Relaxed structures from a DFT study of a Mo vacancy near the interface of h-BN on monolayer MoS2

They can include metastable forms and reference structures, such as a clean host or a free molecule. Learned potentials proposed many of the starting structures, and made any amorphous part.

A periodic cell (B126Mo25N126S52, charge +3, net moment 1 μB), relaxed in r2SCAN+rVV10:
329
Lattice="11.4384 0 0 0 19.8119 0 0 0 16.3476" pbc="T T T"
S 4.73 0.435 1.52
S 1.657 1.187 1.518
S 10.01 1.971 1.532
S 6.919 2.715 1.519
S 3.856 3.477 1.523
S 0.776 4.219 1.498
S 9.111 4.986 1.497
S 6.046 5.765 1.522
S 2.975 6.539 1.515
S 8.248 8.066 1.516
S 5.192 8.831 1.514
S 7.351 11.143 1.516
S 4.309 11.901 1.52
S 1.198 12.63 1.533
S 9.545 13.443 1.519
S 6.484 14.189 1.519
S 3.4 14.934 1.521
S 0.331 15.693 1.52
S 8.687 16.468 1.521
S 5.607 17.217 1.522
S 2.53 17.967 1.521
S 10.891 18.734 1.522
S 7.808 19.499 1.521
S 2.151 9.62 1.555
S 10.401 10.415 1.553
S 11.401 7.591 2.033
Mo 11.336 0.694 3.08
Mo 8.243 1.461 3.08
Mo 5.167 2.209 3.08
Mo 2.095 2.961 3.08
Mo 10.456 3.769 3.08
Mo 7.358 4.489 3.08
Mo 4.295 5.264 3.08
Mo 1.293 5.893 3.08
Mo 9.435 6.709 3.081
Mo 6.491 7.551 3.08
Mo 3.454 8.342 3.08
Mo 8.659 9.888 3.08
Mo 5.608 10.613 3.08
Mo 2.573 11.379 3.081
Mo 10.835 12.168 3.08
Mo 7.793 12.918 3.08
Mo 4.728 13.679 3.081
Mo 1.643 14.419 3.081
Mo 10.008 15.206 3.081
Mo 6.929 15.957 3.081
Mo 3.848 16.705 3.081
Mo 0.771 17.465 3.081
Mo 9.13 18.237 3.081
Mo 6.05 18.989 3.08
Mo 2.973 19.739 3.08
S 11.401 7.591 4.129
S 4.73 0.435 4.641
S 1.657 1.187 4.642
S 10.01 1.971 4.628
S 6.919 2.716 4.641
S 3.856 3.477 4.637
S 6.046 5.765 4.638
S 2.976 6.538 4.645
S 8.247 8.065 4.645
S 5.192 8.83 4.647
S 2.151 9.62 4.606
S 10.401 10.413 4.607
S 7.35 11.143 4.645
S 4.309 11.901 4.641
S 1.197 12.63 4.628
S 9.545 13.443 4.642
S 6.484 14.189 4.642
S 3.4 14.934 4.641
S 0.331 15.693 4.641
S 8.687 16.468 4.64
S 5.607 17.218 4.639
S 2.531 17.967 4.64
S 10.891 18.734 4.639
S 7.808 19.499 4.64
S 0.777 4.218 4.663
S 9.11 4.986 4.663
N 5.464 2.786 7.948
B 5.736 4.2 7.933
N 7.099 4.672 7.924
N 4.647 5.144 7.926
N 2.195 5.616 7.937
B 9.821 5.615 7.93
B 7.37 6.088 7.929
N 11.183 6.087 7.898
B 4.92 6.559 7.937
N 8.732 6.56 7.916
B 2.469 7.031 7.921
N 6.281 7.032 7.94
B 0.017 7.503 7.892
N 3.831 7.504 7.938
N 1.379 7.975 7.891
B 9.003 7.976 7.926
N 10.366 8.447 7.889
B 1.651 9.391 7.919
B 10.639 9.863 7.916
N 0.562 10.334 7.916
B 0.835 11.749 7.936
N 11.183 12.692 7.93
B 0.017 14.108 7.932
N 1.38 14.579 7.932
N 10.366 15.051 7.934
B 1.652 15.995 7.947
B 2.468 0.429 8.024
N 6.281 0.428 7.962
N 3.829 0.9 7.995
B 9.006 1.371 8.014
B 6.554 1.842 7.963
N 10.367 1.843 8.049
B 4.102 2.314 7.981
N 7.916 2.314 7.979
B 1.651 2.785 8.03
N 3.012 3.258 7.993
B 10.639 3.256 8.019
N 0.561 3.729 8.015
B 8.188 3.728 7.962
N 9.55 4.2 7.972
B 3.285 4.671 7.955
B 0.834 5.142 7.953
B 6.553 8.447 7.982
B 4.104 8.918 7.973
N 7.915 8.919 7.973
N 5.465 9.39 8.013
N 3.014 9.862 7.959
B 8.186 10.334 7.995
B 5.737 10.805 8.043
N 9.548 10.806 7.953
B 3.286 11.278 7.992
N 7.098 11.277 8.044
N 4.647 11.748 8.04
N 2.197 12.22 7.962
B 9.821 12.222 7.959
B 7.37 12.693 8.031
B 4.92 13.164 8.032
N 8.731 13.164 7.989
B 2.469 13.636 7.966
N 6.281 13.635 8.038
N 3.831 14.106 7.996
B 9.004 14.58 7.968
B 6.553 15.05 8
B 4.103 15.522 7.978
N 7.915 15.522 7.976
N 5.464 15.993 7.978
N 3.014 16.466 7.957
B 10.639 16.467 7.952
N 0.562 16.939 7.956
B 8.188 16.938 7.966
B 5.737 17.409 7.963
N 9.55 17.41 7.968
B 3.285 17.882 7.973
N 7.099 17.881 7.959
B 0.835 18.354 8
N 4.647 18.353 7.963
N 2.196 18.826 8.003
B 9.823 18.825 8.002
B 7.372 19.296 7.972
N 11.184 19.297 8.031
B 4.919 19.768 7.971
N 8.733 19.768 8.001
B 0.018 0.9 8.054
N 1.379 1.372 8.058
N 2.517 0.365 11.254
B 6.33 0.365 11.254
N 0.066 0.837 11.254
B 3.879 0.837 11.254
B 1.427 1.308 11.254
N 9.053 1.309 11.254
N 6.602 1.78 11.253
B 10.415 1.78 11.253
N 4.151 2.252 11.253
B 7.964 2.252 11.253
N 1.7 2.724 11.253
B 5.513 2.724 11.253
B 3.062 3.196 11.253
N 10.687 3.196 11.253
B 0.611 3.667 11.253
N 8.236 3.667 11.253
N 5.785 4.139 11.253
B 9.598 4.139 11.253
N 3.334 4.611 11.253
B 7.147 4.611 11.253
N 0.883 5.083 11.253
B 4.696 5.083 11.253
B 2.245 5.555 11.253
N 9.87 5.555 11.253
N 7.419 6.026 11.253
B 11.232 6.026 11.253
N 4.968 6.498 11.253
B 8.781 6.498 11.253
N 2.517 6.97 11.253
B 6.33 6.97 11.253
N 0.066 7.441 11.253
B 3.879 7.441 11.253
B 1.427 7.913 11.253
N 9.053 7.913 11.253
N 6.602 8.384 11.254
B 10.415 8.385 11.253
N 4.151 8.856 11.254
B 7.964 8.857 11.254
N 1.7 9.328 11.254
B 5.513 9.328 11.254
B 3.061 9.8 11.254
N 10.687 9.8 11.254
B 0.61 10.271 11.254
N 8.236 10.271 11.255
N 5.785 10.743 11.255
B 9.597 10.743 11.254
N 3.333 11.215 11.254
B 7.146 11.215 11.255
N 0.882 11.686 11.255
B 4.696 11.686 11.255
B 2.244 12.158 11.255
N 9.87 12.158 11.255
N 7.419 12.63 11.255
B 11.232 12.63 11.255
N 4.968 13.102 11.255
B 8.781 13.101 11.255
N 2.516 13.573 11.255
B 6.329 13.573 11.255
N 0.066 14.045 11.255
B 3.878 14.045 11.255
B 1.427 14.516 11.255
N 9.053 14.517 11.255
N 6.602 14.989 11.255
B 10.415 14.988 11.255
N 4.151 15.46 11.255
B 7.963 15.46 11.255
N 1.7 15.931 11.255
B 5.513 15.932 11.255
B 3.061 16.403 11.255
N 10.687 16.403 11.255
B 0.61 16.875 11.255
N 8.236 16.875 11.255
N 5.785 17.347 11.255
B 9.598 17.346 11.255
N 3.334 17.818 11.255
B 7.146 17.818 11.255
N 0.883 18.29 11.255
B 4.695 18.29 11.255
B 2.245 18.761 11.254
N 9.87 18.762 11.255
N 7.419 19.234 11.254
B 11.232 19.233 11.254
N 4.968 19.705 11.254
B 8.78 19.705 11.254
N 1.378 1.37 14.45
B 2.467 0.427 14.484
N 6.281 0.426 14.546
B 0.017 0.898 14.454
N 3.829 0.898 14.513
B 9.005 1.369 14.493
B 6.553 1.841 14.544
N 10.366 1.841 14.458
B 4.101 2.312 14.526
N 7.915 2.312 14.527
B 1.65 2.784 14.477
N 3.011 3.256 14.513
B 10.638 3.255 14.488
N 0.561 3.728 14.492
B 8.187 3.726 14.544
N 9.549 4.199 14.534
B 6.552 8.445 14.525
B 4.103 8.917 14.533
N 7.914 8.918 14.534
N 5.464 9.389 14.494
N 3.013 9.86 14.548
B 8.185 10.333 14.514
B 5.736 10.804 14.466
B 3.285 11.276 14.516
N 7.097 11.275 14.465
N 4.646 11.746 14.469
N 2.196 12.218 14.547
B 7.369 12.691 14.479
B 4.919 13.162 14.478
N 8.73 13.162 14.522
B 2.468 13.634 14.544
N 6.28 13.633 14.473
N 3.83 14.105 14.515
B 9.003 14.578 14.542
B 6.552 15.049 14.511
B 4.102 15.521 14.533
N 7.914 15.521 14.535
N 5.463 15.992 14.532
B 8.187 16.936 14.544
B 5.736 17.408 14.547
N 9.549 17.409 14.542
B 3.284 17.881 14.536
B 0.834 18.353 14.509
N 4.646 18.352 14.547
N 2.195 18.824 14.505
B 9.822 18.824 14.507
B 7.371 19.295 14.537
N 11.183 19.296 14.477
B 4.918 19.767 14.537
N 8.733 19.767 14.507
N 5.463 2.784 14.559
B 5.735 4.198 14.573
B 3.284 4.67 14.551
N 7.098 4.67 14.581
B 0.833 5.141 14.553
N 4.646 5.143 14.579
N 2.194 5.614 14.569
B 9.82 5.613 14.576
B 7.369 6.086 14.577
N 11.182 6.085 14.607
B 4.919 6.558 14.569
N 8.731 6.558 14.589
B 2.468 7.029 14.584
N 6.28 7.031 14.566
B 0.016 7.502 14.614
N 3.83 7.502 14.568
N 1.378 7.973 14.615
B 9.002 7.974 14.58
N 10.365 8.445 14.618
B 1.65 9.389 14.588
B 10.638 9.861 14.592
N 0.561 10.332 14.592
N 9.547 10.804 14.557
B 0.834 11.748 14.573
B 9.82 12.221 14.552
N 11.182 12.691 14.581
B 0.016 14.107 14.579
N 1.379 14.577 14.579
N 10.365 15.05 14.576
B 1.651 15.994 14.563
N 3.013 16.465 14.553
B 10.638 16.466 14.558
N 0.562 16.938 14.554
N 7.098 17.88 14.55

A periodic cell (B126Mo25N126S52, charge +3, net moment 1 μB), relaxed in r2SCAN+rVV10:
329
Lattice="11.4384 0 0 0 19.8119 0 0 0 16.3476" pbc="T T T"
S 4.678 0.215 1.521
S 1.601 0.97 1.521
S 9.952 1.728 1.519
S 6.871 2.497 1.521
S 3.801 3.266 1.519
S 0.713 4.001 1.519
S 9.066 4.763 1.519
S 5.991 5.549 1.519
S 2.903 6.326 1.527
S 8.219 7.836 1.528
S 5.137 8.595 1.518
S 7.307 10.897 1.519
S 4.247 11.65 1.522
S 1.147 12.387 1.531
S 9.501 13.187 1.52
S 6.431 13.944 1.521
S 3.348 14.697 1.522
S 0.28 15.456 1.52
S 8.638 16.226 1.521
S 5.556 16.985 1.522
S 2.478 17.741 1.521
S 10.838 18.5 1.521
S 7.755 19.266 1.521
S 11.272 7.054 1.56
S 2.043 9.358 1.564
S 10.388 10.127 1.564
Mo 11.277 0.465 3.079
Mo 8.194 1.23 3.079
Mo 5.114 1.994 3.079
Mo 2.046 2.748 3.079
Mo 10.391 3.502 3.079
Mo 7.302 4.277 3.079
Mo 4.23 5.049 3.079
Mo 1.134 5.774 3.079
Mo 9.526 6.526 3.079
Mo 6.45 7.32 3.08
Mo 3.38 8.112 3.079
Mo 8.628 9.642 3.08
Mo 5.557 10.372 3.081
Mo 2.504 11.127 3.082
Mo 10.797 11.908 3.082
Mo 7.746 12.671 3.08
Mo 4.672 13.434 3.08
Mo 1.59 14.177 3.08
Mo 9.959 14.959 3.08
Mo 6.877 15.716 3.079
Mo 3.795 16.472 3.079
Mo 0.719 17.231 3.079
Mo 9.078 17.999 3.079
Mo 5.997 18.76 3.079
Mo 2.919 19.517 3.079
S 4.678 0.215 4.637
S 1.601 0.97 4.637
S 9.952 1.728 4.639
S 6.871 2.497 4.637
S 3.8 3.266 4.639
S 0.713 4.001 4.638
S 9.066 4.763 4.639
S 5.991 5.548 4.64
S 2.902 6.326 4.631
S 11.274 7.059 4.594
S 8.219 7.836 4.631
S 5.135 8.595 4.642
S 2.043 9.36 4.598
S 10.386 10.132 4.602
S 7.308 10.896 4.642
S 4.248 11.651 4.64
S 1.147 12.388 4.632
S 9.499 13.189 4.64
S 6.431 13.944 4.639
S 3.348 14.698 4.638
S 0.279 15.457 4.639
S 8.637 16.227 4.637
S 5.556 16.985 4.636
S 2.478 17.741 4.637
S 10.838 18.501 4.637
S 7.755 19.266 4.637
B 5.756 4.273 7.944
N 7.118 4.745 7.937
N 4.666 5.217 7.936
B 7.39 6.16 7.93
B 4.939 6.632 7.928
N 8.752 6.632 7.934
B 2.487 7.104 7.943
N 6.301 7.105 7.918
B 0.037 7.577 7.935
N 3.849 7.576 7.927
N 1.398 8.047 7.928
B 9.024 8.048 7.935
B 6.573 8.52 7.949
N 10.386 8.52 7.925
B 4.123 8.991 7.947
N 7.935 8.992 7.948
B 1.67 9.463 7.928
N 3.034 9.935 7.94
B 10.659 9.934 7.927
N 0.582 10.407 7.923
N 9.568 10.879 7.942
B 0.854 11.822 7.941
N 11.203 12.765 7.937
B 0.037 14.181 7.939
N 1.399 14.652 7.94
N 10.385 15.124 7.939
B 1.672 16.068 7.942
B 10.658 16.54 7.938
N 0.582 17.011 7.93
N 9.569 17.483 7.949
B 4.939 0.029 7.963
N 8.753 0.03 7.98
B 2.488 0.502 8.002
N 6.301 0.501 7.955
B 0.037 0.973 8.031
N 3.849 0.973 7.984
N 1.399 1.445 8.041
B 9.025 1.444 8.005
B 6.574 1.915 7.964
N 10.387 1.916 8.042
B 4.121 2.388 7.985
N 7.936 2.387 7.983
B 1.671 2.859 8.04
N 5.483 2.859 7.957
N 3.032 3.331 8.01
B 10.659 3.33 8.036
N 0.581 3.803 8.042
B 8.208 3.801 7.977
N 9.569 4.273 8
B 3.304 4.745 7.977
B 0.854 5.216 7.996
N 2.215 5.689 7.973
B 9.84 5.688 7.966
N 11.203 6.16 7.957
N 5.484 9.464 7.971
B 8.206 10.407 7.975
B 5.756 10.879 8.016
B 3.306 11.351 7.982
N 7.118 11.351 8.023
N 4.667 11.822 8.029
N 2.216 12.293 7.965
B 9.84 12.296 7.961
B 7.389 12.766 8.034
B 4.939 13.237 8.042
N 8.751 13.237 7.999
B 2.489 13.709 7.977
N 3.85 14.179 8.015
B 9.023 14.653 7.981
B 6.573 15.124 8.024
B 4.122 15.595 7.995
N 7.934 15.595 7.995
N 5.484 16.066 8.004
N 3.033 16.538 7.958
B 8.207 17.011 7.968
B 5.756 17.482 7.973
B 3.305 17.955 7.961
N 7.118 17.954 7.962
B 0.854 18.427 7.965
N 4.667 18.426 7.958
N 2.216 18.899 7.972
B 9.842 18.898 7.974
B 7.391 19.369 7.963
N 11.204 19.37 7.991
N 6.301 13.708 8.056
N 2.538 0.434 11.253
B 6.35 0.434 11.253
N 0.086 0.906 11.253
B 3.899 0.905 11.253
B 1.448 1.377 11.253
N 9.073 1.377 11.253
N 6.622 1.849 11.253
B 10.435 1.849 11.253
N 4.172 2.321 11.253
B 7.984 2.321 11.253
N 1.72 2.793 11.253
B 5.533 2.792 11.253
B 3.082 3.264 11.253
N 10.708 3.265 11.253
B 0.631 3.736 11.253
N 8.257 3.736 11.253
N 5.806 4.208 11.253
B 9.618 4.208 11.254
N 3.355 4.68 11.253
B 7.167 4.679 11.253
N 0.904 5.152 11.253
B 4.716 5.151 11.253
B 2.265 5.623 11.253
N 9.891 5.623 11.254
N 7.44 6.095 11.254
B 11.253 6.095 11.254
N 4.989 6.567 11.254
B 8.802 6.567 11.254
N 2.538 7.039 11.254
B 6.351 7.038 11.254
N 0.086 7.51 11.254
B 3.899 7.51 11.254
B 1.448 7.982 11.254
N 9.074 7.982 11.254
N 6.623 8.453 11.254
B 10.435 8.454 11.254
N 4.171 8.925 11.254
B 7.984 8.925 11.254
N 1.72 9.397 11.254
B 5.533 9.397 11.254
B 3.082 9.869 11.254
N 10.708 9.868 11.254
B 0.631 10.34 11.254
N 8.257 10.34 11.254
N 5.805 10.812 11.254
B 9.618 10.812 11.254
N 3.354 11.284 11.254
B 7.167 11.284 11.254
N 0.903 11.755 11.254
B 4.716 11.755 11.254
B 2.265 12.227 11.254
N 9.891 12.227 11.254
N 7.44 12.699 11.254
B 11.252 12.699 11.254
N 4.988 13.17 11.254
B 8.801 13.171 11.254
N 2.537 13.642 11.254
B 6.35 13.642 11.254
N 0.086 14.114 11.254
B 3.899 14.114 11.254
B 1.448 14.585 11.254
N 9.074 14.586 11.254
N 6.622 15.058 11.254
B 10.435 15.057 11.254
N 4.171 15.529 11.254
B 7.984 15.529 11.254
N 1.72 16 11.253
B 5.533 16 11.254
B 3.082 16.472 11.253
N 10.708 16.472 11.253
B 0.631 16.944 11.253
N 8.257 16.944 11.254
N 5.806 17.416 11.253
B 9.618 17.415 11.253
N 3.355 17.887 11.253
B 7.167 17.887 11.253
N 0.903 18.359 11.253
B 4.716 18.359 11.253
B 2.265 18.83 11.253
N 9.891 18.831 11.253
N 7.44 19.303 11.253
B 11.253 19.302 11.253
N 4.989 19.774 11.253
B 8.801 19.774 11.253
B 4.935 0.028 14.544
N 8.749 0.028 14.525
B 2.484 0.5 14.504
B 0.033 0.972 14.474
N 3.845 0.972 14.522
N 1.395 1.444 14.464
B 9.021 1.443 14.501
B 6.569 1.914 14.542
N 10.383 1.915 14.463
B 4.117 2.386 14.521
N 7.932 2.386 14.523
B 1.667 2.858 14.467
N 5.479 2.858 14.549
N 3.028 3.33 14.497
B 10.654 3.329 14.47
N 0.577 3.801 14.464
B 8.204 3.8 14.529
N 9.565 4.272 14.506
B 3.3 4.744 14.53
B 0.85 5.214 14.511
N 2.211 5.688 14.534
B 9.836 5.686 14.541
N 5.48 9.463 14.537
B 8.201 10.406 14.534
B 5.752 10.878 14.492
N 7.114 11.349 14.486
B 3.302 11.35 14.527
N 4.663 11.82 14.479
N 2.212 12.292 14.544
B 9.836 12.294 14.548
B 7.385 12.765 14.475
B 4.935 13.236 14.466
N 8.746 13.236 14.51
B 2.485 13.708 14.531
N 6.296 13.707 14.453
N 3.846 14.178 14.492
B 9.019 14.652 14.527
B 6.568 15.123 14.484
B 4.118 15.594 14.512
N 7.93 15.594 14.513
N 5.479 16.065 14.503
N 3.029 16.537 14.549
B 8.203 17.009 14.538
B 5.752 17.481 14.534
B 3.301 17.953 14.545
N 7.113 17.953 14.544
B 0.85 18.426 14.541
N 4.662 18.424 14.548
N 2.212 18.898 14.534
B 9.838 18.897 14.532
B 7.387 19.368 14.543
N 11.2 19.369 14.514
N 6.297 0.5 14.551
B 5.752 4.272 14.563
N 7.114 4.744 14.57
N 4.662 5.216 14.57
B 7.386 6.159 14.576
N 11.199 6.159 14.551
B 4.935 6.631 14.579
N 8.748 6.631 14.573
B 2.483 7.103 14.565
N 6.297 7.104 14.589
B 0.033 7.575 14.573
N 3.845 7.575 14.581
N 1.394 8.046 14.58
B 9.02 8.047 14.572
B 6.569 8.519 14.559
N 10.382 8.518 14.584
B 4.119 8.99 14.561
N 7.931 8.991 14.56
B 1.666 9.462 14.581
N 3.029 9.934 14.569
B 10.655 9.933 14.582
N 0.578 10.405 14.586
N 9.564 10.878 14.567
B 0.85 11.821 14.568
N 11.198 12.764 14.572
B 0.033 14.18 14.569
N 1.395 14.65 14.568
N 10.381 15.123 14.569
B 1.667 16.067 14.565
B 10.654 16.539 14.568
N 0.578 17.01 14.576
N 9.565 17.482 14.557

A periodic cell (B126Mo25N126S52, charge +3, net moment 1 μB), relaxed in r2SCAN+rVV10:
329
Lattice="11.4384 0 0 0 19.8119 0 0 0 16.3476" pbc="T T T"
S 4.711 0.328 1.522
S 1.634 1.084 1.522
S 9.986 1.841 1.519
S 6.904 2.611 1.522
S 3.834 3.379 1.52
S 0.747 4.114 1.52
S 9.1 4.876 1.52
S 6.024 5.661 1.519
S 2.935 6.438 1.528
S 8.253 7.949 1.528
S 5.169 8.707 1.518
S 7.341 11.01 1.518
S 4.28 11.764 1.521
S 1.18 12.5 1.53
S 9.533 13.301 1.52
S 6.464 14.057 1.52
S 3.381 14.81 1.521
S 0.313 15.568 1.52
S 8.67 16.339 1.521
S 5.589 17.097 1.522
S 2.512 17.853 1.522
S 10.871 18.613 1.522
S 7.788 19.379 1.521
S 11.306 7.17 1.563
S 2.076 9.471 1.563
S 10.42 10.242 1.562
Mo 11.31 0.579 3.079
Mo 8.227 1.343 3.079
Mo 5.148 2.107 3.079
Mo 2.08 2.861 3.079
Mo 10.424 3.615 3.079
Mo 7.335 4.39 3.08
Mo 4.263 5.162 3.079
Mo 1.167 5.887 3.08
Mo 9.559 6.639 3.08
Mo 6.483 7.432 3.079
Mo 3.413 8.224 3.08
Mo 8.661 9.755 3.08
Mo 5.59 10.486 3.079
Mo 2.537 11.239 3.08
Mo 10.829 12.021 3.08
Mo 7.78 12.785 3.08
Mo 4.705 13.547 3.08
Mo 1.624 14.289 3.08
Mo 9.992 15.072 3.08
Mo 6.91 15.829 3.079
Mo 3.828 16.585 3.079
Mo 0.752 17.344 3.079
Mo 9.111 18.112 3.079
Mo 6.03 18.873 3.079
Mo 2.953 19.63 3.079
S 4.711 0.328 4.637
S 1.634 1.084 4.637
S 9.986 1.841 4.64
S 6.904 2.61 4.637
S 3.834 3.379 4.639
S 0.747 4.114 4.639
S 9.1 4.876 4.639
S 6.024 5.661 4.64
S 2.935 6.438 4.631
S 11.307 7.17 4.597
S 8.253 7.948 4.631
S 5.169 8.707 4.641
S 2.076 9.472 4.597
S 10.419 10.242 4.599
S 7.34 11.01 4.641
S 4.28 11.764 4.639
S 1.18 12.501 4.631
S 9.533 13.301 4.64
S 6.464 14.058 4.639
S 3.381 14.81 4.638
S 0.313 15.569 4.639
S 8.67 16.339 4.637
S 5.589 17.097 4.637
S 2.512 17.853 4.637
S 10.871 18.613 4.637
S 7.788 19.379 4.637
B 5.737 4.242 7.937
N 7.1 4.714 7.931
N 4.647 5.186 7.929
B 7.372 6.129 7.931
N 11.184 6.129 7.944
B 4.921 6.601 7.93
N 8.734 6.601 7.931
B 2.469 7.073 7.938
N 6.282 7.074 7.927
B 0.018 7.546 7.928
N 3.831 7.545 7.931
N 1.38 8.017 7.924
B 9.006 8.017 7.938
N 10.367 8.489 7.923
B 1.652 9.432 7.93
N 3.015 9.904 7.949
B 10.64 9.903 7.929
N 0.563 10.376 7.925
N 9.549 10.848 7.946
B 0.836 11.791 7.94
N 11.184 12.734 7.932
B 0.018 14.15 7.933
N 1.381 14.621 7.934
N 10.367 15.093 7.932
B 1.653 16.037 7.942
B 10.64 16.509 7.941
N 0.563 16.981 7.939
B 4.92 -0.002 7.965
N 8.734 -0.002 7.991
B 2.469 0.47 8.011
N 6.282 0.47 7.958
B 0.019 0.942 8.044
N 3.83 0.942 7.988
N 1.38 1.414 8.05
B 9.007 1.413 8.012
B 6.555 1.884 7.963
N 10.368 1.885 8.049
B 4.103 2.356 7.982
N 7.917 2.356 7.983
B 1.652 2.828 8.036
N 5.465 2.828 7.952
N 3.013 3.3 8.002
B 10.64 3.299 8.032
N 0.563 3.771 8.033
B 8.189 3.77 7.972
N 9.551 4.242 7.992
B 3.286 4.714 7.966
B 0.836 5.184 7.983
N 2.196 5.658 7.96
B 9.822 5.656 7.957
B 6.555 8.489 7.964
B 4.105 8.96 7.959
N 7.916 8.961 7.961
N 5.466 9.433 7.989
B 8.187 10.376 7.983
B 5.738 10.848 8.027
B 3.287 11.32 7.987
N 7.099 11.319 8.03
N 4.649 11.79 8.034
N 2.198 12.262 7.965
B 9.822 12.264 7.957
B 7.371 12.735 8.03
B 4.921 13.206 8.037
N 8.732 13.206 7.99
B 2.47 13.678 7.972
N 6.282 13.677 8.045
N 3.832 14.148 8.006
B 9.005 14.622 7.971
B 6.554 15.092 8.01
B 4.104 15.564 7.985
N 7.915 15.564 7.981
N 5.465 16.035 7.989
N 3.015 16.508 7.955
B 8.188 16.98 7.963
B 5.737 17.451 7.965
N 9.55 17.452 7.954
B 3.286 17.924 7.965
N 7.099 17.923 7.957
B 0.836 18.396 7.98
N 4.648 18.395 7.957
N 2.197 18.868 7.985
B 9.824 18.867 7.986
B 7.372 19.338 7.966
N 11.185 19.339 8.011
N 2.52 0.401 11.253
B 6.332 0.401 11.253
N 0.069 0.873 11.253
B 3.881 0.873 11.253
B 1.43 1.344 11.253
N 9.056 1.345 11.253
N 6.605 1.817 11.253
B 10.418 1.816 11.253
N 4.154 2.288 11.253
B 7.966 2.288 11.253
N 1.703 2.76 11.253
B 5.516 2.76 11.253
B 3.065 3.232 11.253
N 10.69 3.232 11.253
B 0.614 3.703 11.253
N 8.239 3.704 11.253
N 5.788 4.175 11.253
B 9.601 4.175 11.254
N 3.337 4.647 11.253
B 7.15 4.647 11.253
N 0.886 5.119 11.253
B 4.699 5.119 11.253
B 2.248 5.591 11.254
N 9.873 5.59 11.254
N 7.422 6.062 11.254
B 11.235 6.062 11.254
N 4.971 6.534 11.254
B 8.784 6.534 11.254
N 2.52 7.006 11.254
B 6.333 7.006 11.254
N 0.069 7.477 11.254
B 3.882 7.478 11.254
B 1.43 7.949 11.254
N 9.056 7.949 11.254
N 6.605 8.421 11.254
B 10.418 8.421 11.254
N 4.154 8.892 11.254
B 7.967 8.893 11.254
N 1.703 9.364 11.254
B 5.516 9.364 11.254
B 3.064 9.836 11.254
N 10.69 9.836 11.254
B 0.613 10.308 11.254
N 8.239 10.307 11.254
N 5.788 10.779 11.254
B 9.601 10.779 11.254
N 3.336 11.251 11.254
B 7.149 11.251 11.254
N 0.885 11.723 11.254
B 4.698 11.723 11.254
B 2.247 12.194 11.254
N 9.873 12.194 11.254
N 7.422 12.666 11.254
B 11.235 12.666 11.254
N 4.97 13.138 11.254
B 8.783 13.138 11.254
N 2.519 13.609 11.254
B 6.332 13.61 11.254
N 0.068 14.081 11.254
B 3.881 14.081 11.253
B 1.43 14.553 11.253
N 9.056 14.553 11.254
N 6.605 15.025 11.253
B 10.418 15.024 11.253
N 4.154 15.496 11.253
B 7.966 15.496 11.253
N 1.703 15.968 11.253
B 5.515 15.968 11.253
B 3.064 16.439 11.253
N 10.69 16.439 11.253
B 0.613 16.911 11.253
N 8.239 16.912 11.253
N 5.788 17.383 11.253
B 9.601 17.383 11.253
N 3.337 17.855 11.253
B 7.149 17.855 11.253
N 0.886 18.326 11.253
B 4.698 18.326 11.253
B 2.247 18.798 11.253
N 9.873 18.798 11.253
N 7.422 19.27 11.253
B 11.235 19.269 11.253
N 4.971 19.742 11.253
B 8.784 19.741 11.253
B 2.466 0.468 14.495
N 6.279 0.467 14.548
B 0.016 0.939 14.462
N 3.827 0.939 14.518
N 1.377 1.411 14.456
B 9.003 1.41 14.494
B 6.552 1.881 14.542
N 10.365 1.882 14.457
B 4.099 2.353 14.524
N 7.914 2.353 14.522
B 1.649 2.825 14.47
N 3.01 3.297 14.505
B 10.637 3.296 14.474
N 0.559 3.768 14.473
B 8.186 3.767 14.534
N 9.547 4.239 14.514
B 3.283 4.71 14.54
B 0.832 5.181 14.524
N 2.193 5.655 14.547
B 9.819 5.653 14.55
B 6.551 8.486 14.544
B 4.101 8.957 14.549
N 7.913 8.958 14.547
N 5.463 9.43 14.519
B 8.184 10.373 14.524
B 5.734 10.845 14.48
B 3.284 11.317 14.52
N 7.096 11.316 14.477
N 4.645 11.787 14.473
N 2.195 12.259 14.542
B 7.367 12.732 14.478
B 4.917 13.203 14.47
N 8.729 13.203 14.517
B 2.467 13.675 14.535
N 6.279 13.674 14.462
N 3.828 14.145 14.501
B 9.001 14.619 14.536
B 6.551 15.089 14.498
B 4.1 15.561 14.521
N 7.912 15.561 14.526
N 5.462 16.032 14.518
B 8.185 16.977 14.543
B 5.734 17.448 14.541
B 3.283 17.921 14.542
N 7.096 17.92 14.549
B 0.832 18.393 14.526
N 4.645 18.392 14.549
N 2.194 18.865 14.521
B 9.82 18.864 14.519
B 7.369 19.335 14.54
N 11.182 19.336 14.495
B 4.917 19.807 14.541
N 8.731 19.807 14.514
N 5.462 2.825 14.555
B 5.734 4.239 14.569
N 7.097 4.711 14.575
N 4.644 5.183 14.578
B 7.368 6.126 14.576
N 11.181 6.126 14.563
B 4.917 6.598 14.577
N 8.73 6.598 14.576
B 2.466 7.07 14.57
N 6.279 7.071 14.58
B 0.015 7.543 14.58
N 3.828 7.542 14.576
N 1.377 8.014 14.584
B 9.002 8.014 14.569
N 10.364 8.486 14.584
B 1.648 9.429 14.578
N 3.012 9.901 14.559
B 10.637 9.9 14.579
N 0.56 10.373 14.583
N 9.546 10.845 14.562
B 0.832 11.788 14.567
B 9.819 12.261 14.55
N 11.181 12.731 14.576
B 0.015 14.147 14.574
N 1.377 14.618 14.572
N 10.363 15.09 14.575
B 1.65 16.034 14.564
N 3.011 16.505 14.551
B 10.636 16.506 14.565
N 0.56 16.978 14.567
N 9.547 17.449 14.552
